Relaxed structures: Fm-3m Al(111) on P-1 Mg2V2O7(001)

11 cells of Al(111) on 3 of Mg2V2O7(001), with [1-21] along [100]; the film is strained by +3.0% and +1.0% in the plane and −1.4% along its normal. The learned potential PET-MAD placed the film on the substrate, for up to three pairs of terminations. DFT then relaxed up to 6 Å on each side of the interface, with the rest of the substrate held and the rest of the film rigid, and the same atoms of each slab alone.

The interface (Al66Mg24O84V24), relaxed in r2SCAN+rVV10:
198
Lattice="4.923 0 0 -2.3529 15.9276 0 0 0 46.08" pbc="T T F"
O 2.635 3.109 6.608
O 1.851 8.419 6.608
O 1.066 13.728 6.608
O 0.972 0.848 6.876
O 0.188 6.157 6.876
O -0.597 11.466 6.876
Mg 4.03 4.484 7.187
Mg 3.246 9.793 7.187
Mg 2.462 15.102 7.187
V 1.551 2.268 7.565
V 0.766 7.577 7.565
V -0.018 12.886 7.565
O 0.281 3.264 8.148
O -0.503 8.573 8.148
O -1.288 13.882 8.148
O 2.878 5.15 8.557
O 2.094 10.459 8.557
O 1.31 15.769 8.557
O 2.238 2.033 9.231
O 1.454 7.342 9.231
O 0.67 12.651 9.231
V 3.203 0.669 9.882
V 2.418 5.978 9.882
V 1.634 11.288 9.882
Mg 0.738 3.04 10.373
Mg -0.046 8.349 10.373
Mg -0.831 13.659 10.373
O 4.592 1.285 10.66
O 3.808 6.594 10.66
O 3.024 11.903 10.66
O 1.476 4.901 10.814
O 0.691 10.211 10.814
O -0.093 15.52 10.814
O 4.184 3.85 11.646
O 3.4 9.159 11.646
O 2.615 14.468 11.646
O 1.911 2.145 11.898
O 1.127 7.454 11.898
O 0.343 12.763 11.898
Mg 0.844 0.385 12.108
Mg 0.059 5.694 12.108
Mg -0.725 11.003 12.108
V 3.266 2.856 12.67
V 2.482 8.165 12.67
V 1.697 13.474 12.67
O 4.317 1.557 13.364
O 3.533 6.866 13.364
O 2.749 12.175 13.364
O 2.767 3.76 13.945
O 1.983 9.069 13.945
O 1.198 14.379 13.945
O 0.384 5.254 14.116
O -0.4 10.564 14.116
O -1.184 15.873 14.116
V 0.088 1.019 14.919
V -0.697 6.328 14.919
V -1.481 11.637 14.919
Mg 1.563 4.243 15.429
Mg 0.778 9.553 15.429
Mg -0.006 14.862 15.429
O 0.874 2.345 15.597
O 0.089 7.654 15.597
O -0.695 12.964 15.597
O 3.579 0.575 15.848
O 2.794 5.884 15.848
O 2.01 11.193 15.848
O 0.237 5.246 16.689
O -0.547 10.556 16.689
O -1.331 15.865 16.689
O 2.942 3.476 16.94
O 2.158 8.785 16.94
O 1.374 14.095 16.94
Mg 2.254 1.578 17.108
Mg 1.469 6.887 17.108
Mg 0.685 12.196 17.108
V 3.728 4.802 17.618
V 2.944 10.112 17.618
V 2.16 15.421 17.618
O 3.432 0.567 18.42
O 2.647 5.876 18.42
O 1.863 11.185 18.42
O 1.049 2.061 18.592
O 0.265 7.37 18.592
O -0.519 12.68 18.592
O -0.501 4.264 19.172
O -1.285 9.573 19.172
O -2.07 14.883 19.172
V 0.55 2.966 19.866
V -0.234 8.275 19.866
V -1.018 13.584 19.866
Mg 3.757 0.127 20.429
Mg 2.972 5.437 20.429
Mg 2.188 10.746 20.429
O 1.899 3.68 20.636
O 1.115 8.987 20.65
O 0.333 14.283 20.663
O 4.545 1.976 20.904
O 3.748 7.285 20.896
O 2.981 12.573 20.887
O 2.311 0.927 21.663
O 0.752 11.539 21.745
O 1.511 6.237 21.772
O 4.083 4.575 21.932
O 2.605 15.148 21.914
O 3.356 9.865 21.973
Mg 3.056 2.789 22.11
Mg 2.285 8.082 22.106
Mg 1.542 13.382 22.101
V 0.539 5.204 22.722
V -0.157 10.481 22.72
V -0.922 15.799 22.656
O 1.493 3.806 23.313
O 0.872 9.121 23.328
O 0.168 14.519 23.347
O 0.984 0.745 23.985
O 0.09 5.967 24.117
O -0.523 11.271 24.122
O 3.347 2.347 24.202
O 2.049 12.98 24.292
O 2.631 7.609 24.434
V 2.087 3.302 24.915
V 0.917 14.102 24.907
V 1.479 8.734 24.961
Mg 4.551 1.264 25.232
Mg 3.8 6.457 25.527
Mg -1.702 11.92 25.49
O 2.793 4.585 25.901
O 2.247 10.045 25.877
O 1.727 15.367 25.868
O 0.765 2.721 25.988
O 0.19 8.133 25.998
O -0.318 13.53 26.012
Al 2.443 9.903 27.747
Al 2.216 15.395 27.714
Al 0.32 2.783 27.792
Al 2.786 4.332 27.769
Al 0.029 8.397 27.831
Al -0.256 13.981 27.832
Al 2.747 1.45 28.13
Al 0.235 5.568 28.22
Al 2.544 7.106 28.228
Al -0.095 11.187 28.217
Al 2.27 12.651 28.243
Al 0.809 1.204 30.164
Al 0.936 4.068 30.349
Al 0.897 9.859 30.341
Al -1.621 14.302 30.307
Al 0.883 15.691 30.252
Al 3.38 2.706 30.385
Al 3.352 5.555 30.371
Al 0.865 7.037 30.409
Al 3.376 8.501 30.365
Al -1.653 11.327 30.421
Al 0.769 12.823 30.412
Al 4.093 1.217 32.652
Al 1.641 2.665 32.652
Al 4.113 4.113 32.652
Al 1.661 5.561 32.652
Al -0.791 7.009 32.652
Al 1.681 8.457 32.652
Al -0.771 9.905 32.652
Al 1.7 11.353 32.652
Al -0.751 12.801 32.652
Al 1.72 14.249 32.652
Al -0.731 15.697 32.652
Al 2.452 1.217 34.916
Al 0 2.665 34.916
Al 2.472 4.113 34.916
Al 0.02 5.561 34.916
Al 2.491 7.009 34.916
Al 0.04 8.457 34.916
Al 2.511 9.905 34.916
Al 0.06 11.353 34.916
Al 2.531 12.801 34.916
Al 0.079 14.249 34.916
Al 2.551 15.697 34.916
Al 0.795 1.217 37.177
Al 3.266 2.665 37.177
Al 0.815 4.113 37.177
Al 3.286 5.561 37.177
Al 0.834 7.009 37.177
Al 3.306 8.457 37.177
Al 0.854 9.905 37.177
Al -1.597 11.352 37.177
Al 0.874 12.8 37.177
Al -1.578 14.248 37.177
Al 0.894 15.696 37.177
Al 4.07 1.221 39.467
Al 1.618 2.669 39.467
Al 4.09 4.117 39.467
Al 1.638 5.565 39.467
Al -0.814 7.013 39.467
Al 1.658 8.461 39.467
Al -0.794 9.909 39.467
Al 1.677 11.357 39.467
Al -0.774 12.805 39.467
Al 1.697 14.253 39.467
Al -0.754 15.701 39.467

The strained slab of Fm-3m Al(111) alone (Al66), relaxed in r2SCAN+rVV10:
66
Lattice="4.923 0 0 -2.3529 15.9276 0 0 0 25.6" pbc="T T F"
Al 2.471 1.24 7.07
Al 0.019 2.688 7.07
Al 2.491 4.136 7.07
Al 0.039 5.584 7.071
Al 2.51 7.032 7.07
Al 0.059 8.48 7.07
Al 2.53 9.928 7.07
Al 0.079 11.376 7.07
Al 2.55 12.824 7.07
Al 0.098 14.272 7.07
Al 2.57 15.72 7.07
Al 0.818 1.234 9.374
Al 3.289 2.682 9.374
Al 0.837 4.13 9.374
Al 3.309 5.578 9.374
Al 0.857 7.026 9.374
Al 3.329 8.474 9.374
Al 0.877 9.922 9.374
Al -1.575 11.37 9.374
Al 0.897 12.818 9.374
Al -1.555 14.266 9.374
Al 0.916 15.714 9.374
Al 4.091 1.239 11.668
Al 1.639 2.687 11.668
Al 4.111 4.135 11.668
Al 1.659 5.583 11.668
Al -0.793 7.031 11.668
Al 1.679 8.479 11.668
Al -0.773 9.927 11.668
Al 1.698 11.375 11.668
Al -0.753 12.823 11.668
Al 1.718 14.271 11.668
Al -0.734 15.719 11.668
Al 2.45 1.239 13.932
Al -0.002 2.687 13.932
Al 2.47 4.135 13.932
Al 0.018 5.583 13.932
Al 2.489 7.031 13.932
Al 0.038 8.479 13.932
Al 2.509 9.927 13.932
Al 0.057 11.375 13.932
Al 2.529 12.823 13.932
Al 0.077 14.271 13.932
Al 2.548 15.719 13.932
Al 0.793 1.238 16.192
Al 3.264 2.686 16.192
Al 0.812 4.134 16.192
Al 3.284 5.582 16.192
Al 0.832 7.03 16.192
Al 3.304 8.478 16.192
Al 0.852 9.926 16.192
Al -1.6 11.374 16.192
Al 0.872 12.822 16.192
Al -1.58 14.27 16.192
Al 0.891 15.718 16.192
Al 4.068 1.242 18.483
Al 1.616 2.69 18.483
Al 4.087 4.138 18.483
Al 1.636 5.586 18.483
Al -0.816 7.034 18.483
Al 1.655 8.482 18.483
Al -0.796 9.93 18.483
Al 1.675 11.378 18.483
Al -0.776 12.826 18.483
Al 1.695 14.274 18.483
Al -0.757 15.722 18.483
